Relaxed point defects in LiBa3Ir2O9 (P63/mmc)

Each is one defect in a periodic cell, named by the atoms that it adds and removes. Nearby atoms may have rearranged, and its site needn't be the most stable one. Unless it was free, the lattice is the bulk crystal's, which may come from another functional.

One O vacancy (Ba24Ir16Li8O71, net moment 1.2 μB), relaxed in PBEsol:
119
Lattice="5.7384 -9.9109 0 0 -19.8218 0 0 -39.6435 -14.1005" pbc="T T T"
O 3.156 -56.39 -13.192
O 1.555 -58.605 -13.097
Ba 5.634 -66.039 -12.984
O 4.365 -63.55 -12.911
O 5.696 -61.15 -12.902
O 1.358 -53.647 -12.925
O 4.365 -53.637 -12.905
O 5.729 -51.26 -12.9
Ba 2.865 -51.207 -12.933
O 1.421 -48.666 -12.898
O 4.192 -48.692 -12.945
O 2.863 -46.319 -12.92
Ba 0.094 -46.153 -12.937
O 1.367 -43.71 -12.919
Ba 2.825 -41.349 -12.922
Ir 2.744 -57.693 -11.99
Ir 5.736 -62.751 -11.866
Ir 5.73 -52.839 -11.854
Ir 2.841 -47.905 -11.871
O 4.375 -52.072 -10.557
O 2.854 -49.464 -10.587
O 1.499 -47.123 -10.567
O 4.236 -47.141 -10.612
Ba 2.884 -44.591 -10.562
O 0.007 -44.499 -10.578
O 1.361 -42.149 -10.575
O 4.388 -42.147 -10.568
O 2.847 -39.416 -10.647
O 4.082 -37.172 -10.612
O 0.028 -34.597 -10.594
O 1.355 -32.241 -10.586
Ba 5.717 -49.577 -10.548
O 1.565 -37.311 -10.519
Ba 2.885 -34.637 -10.511
Ba 0.019 -29.736 -10.485
Ir 2.884 -47.9 -9.305
Ir 0.012 -42.942 -9.288
Ir 0.013 -33.038 -9.299
Ir 2.899 -38.005 -9.21
O 4.264 -48.69 -8.268
O 2.899 -46.323 -8.258
O 4.31 -38.807 -8.26
O 1.387 -33.835 -8.259
Ba 5.73 -46.244 -8.201
O 1.386 -43.735 -8.243
O 4.391 -43.748 -8.247
O 0.013 -41.372 -8.234
Ba 2.881 -41.334 -8.195
O 1.558 -38.848 -8.182
O 2.902 -36.42 -8.19
O 4.388 -33.834 -8.239
O 0.018 -31.465 -8.241
Ba 2.884 -31.384 -8.212
O 1.527 -28.868 -8.238
Ba 0.038 -26.412 -8.218
Li 2.889 -34.689 -7.034
Li 0.03 -29.752 -7.028
Li 2.889 -24.792 -7.044
Li 0.016 -19.844 -7.04
O 4.252 -40.523 -5.858
Ba 2.883 -38.014 -5.853
O 1.385 -35.566 -5.87
O 4.402 -35.564 -5.87
Ba 0.018 -33.048 -5.884
O 2.887 -32.976 -5.869
O 1.519 -30.61 -5.868
O 4.252 -30.61 -5.871
Ba 2.888 -28.095 -5.889
O 0.012 -28.032 -5.864
O 1.394 -25.675 -5.87
O 4.394 -25.656 -5.889
Ba 0.02 -23.143 -5.876
O 0.016 -18.109 -5.871
O 2.901 -23.076 -5.843
O 1.517 -20.723 -5.849
Ir 2.886 -31.401 -4.82
Ir 0.02 -26.455 -4.821
Ir 2.892 -21.496 -4.799
Ir 0.012 -16.53 -4.826
Ba 2.879 -34.682 -3.553
Ba 0.021 -29.754 -3.557
Ba 5.728 -29.759 -3.55
O 4.381 -27.208 -3.551
O 4.389 -37.135 -3.542
O 1.528 -32.18 -3.54
O 4.244 -32.183 -3.535
O 2.886 -29.838 -3.538
O 1.356 -27.244 -3.514
O 0.04 -24.89 -3.548
Ba 2.88 -24.79 -3.531
O 1.546 -22.28 -3.512
O 4.252 -22.245 -3.493
O 2.882 -19.924 -3.531
O 1.362 -17.31 -3.533
O 0.004 -14.964 -3.546
Ir 5.73 -26.432 -2.258
Ir 2.885 -11.579 -2.257
Ir 2.877 -21.474 -2.224
Ir 0 -6.613 -2.248
Ba 2.826 -18.169 -1.391
O 4.376 -15.679 -1.254
Ba 2.866 -28.086 -1.196
O 5.703 -28.009 -1.211
O 4.361 -25.638 -1.207
Ba 0.005 -23.12 -1.186
O 2.88 -23.043 -1.168
O 1.479 -20.698 -1.215
O 1.35 -15.735 -1.188
Ba 0.002 -13.221 -1.182
O 2.871 -13.146 -1.2
O 1.512 -10.783 -1.213
O 4.241 -10.787 -1.199
O 1.369 -5.821 -1.2
O 4.198 -20.634 -1.127
O 5.68 -18.079 -1.15
Li 2.894 -14.833 -0.069
Li 0.163 -10.003 -0.141
Li 5.712 -29.735 -0.038
Li 2.869 -24.758 -0.024
